Relaxed crystal structures

ErSI (Pmmn), relaxed in rev-vdW-DF2:
{"group": "Pmmn", "origin": 2, "cell": {"a": 4.107, "b": 5.297, "c": 9.096}, "sites": [["Er", "2a", 0.25, 0.25, 0.1198], ["S", "2b", 0.25, 0.75, 0.0744], ["I", "2b", 0.25, 0.75, 0.639]]}

ErI3 (R-3), relaxed in rev-vdW-DF2:
{"group": "R-3", "cell": {"a": 7.406, "c": 20.697}, "sites": [["Er", "6c", 0, 0, 0.3336], ["I", "18f", 0.341, 0.0007, 0.0842]]}

LiErS2 (R-3m), relaxed in rev-vdW-DF2:
{"group": "R-3m", "cell": {"a": 3.848, "c": 18.317}, "sites": [["Li", "3a", 0, 0, 0], ["Er", "3b", 0, 0, 0.5], ["S", "6c", 0, 0, 0.2504]]}

NaErS2 (R-3m), relaxed in rev-vdW-DF2:
{"group": "R-3m", "cell": {"a": 3.92, "c": 19.775}, "sites": [["Na", "3a", 0, 0, 0], ["Er", "3b", 0, 0, 0.5], ["S", "6c", 0, 0, 0.2426]]}

LiErS2 (P-3m1), relaxed in rev-vdW-DF2:
{"group": "P-3m1", "cell": {"a": 3.797, "c": 6.378}, "sites": [["Er", "1a", 0, 0, 0], ["Li", "1b", 0, 0, 0.5], ["S", "2d", "1/3", "2/3", 0.2483]]}

LiErS2 (R-3m), relaxed in rev-vdW-DF2:
{"group": "R-3m", "cell": {"a": 3.822, "c": 37.399}, "sites": [["Er", "3a", 0, 0, 0], ["Er", "3b", 0, 0, 0.5], ["Li", "6c", 0, 0, 0.0859], ["S", "6c", 0, 0, 0.3754], ["S", "6c", 0, 0, 0.208]]}

LiErS2 (P63mc), relaxed in rev-vdW-DF2:
{"group": "P6_3mc", "cell": {"a": 3.826, "c": 12.46}, "sites": [["Er", "2b", "1/3", "2/3", 0], ["Li", "2b", "1/3", "2/3", 0.2617], ["S", "2b", "1/3", "2/3", 0.6243], ["S", "2a", 0, 0, 0.3745]]}

LiErS2 (P63mc), relaxed in r2SCAN:
{"group": "P6_3mc", "cell": {"a": 3.842, "c": 12.567}, "sites": [["Er", "2b", "1/3", "2/3", 0], ["Li", "2b", "1/3", "2/3", 0.2618], ["S", "2b", "1/3", "2/3", 0.6221], ["S", "2a", 0, 0, 0.3763]]}

LiErS2 (R-3m), relaxed in r2SCAN:
{"group": "R-3m", "cell": {"a": 3.863, "c": 18.477}, "sites": [["Li", "3a", 0, 0, 0], ["Er", "3b", 0, 0, 0.5], ["S", "6c", 0, 0, 0.2491]]}

ErCuS2 (P3m1), relaxed in rev-vdW-DF2:
{"group": "P3m1", "cell": {"a": 3.874, "c": 6.076}, "sites": [["Er", "1a", 0, 0, 0], ["S", "1b", "1/3", "2/3", 0.2335], ["Cu", "1b", "1/3", "2/3", 0.6107], ["S", "1c", "2/3", "1/3", 0.731]]}

LiErS2 (P63/mmc), relaxed in rev-vdW-DF2:
{"group": "P6_3/mmc", "cell": {"a": 3.833, "c": 12.83}, "sites": [["Er", "2a", 0, 0, 0], ["Li", "2d", "1/3", "2/3", 0.75], ["S", "4f", "1/3", "2/3", 0.1198]]}
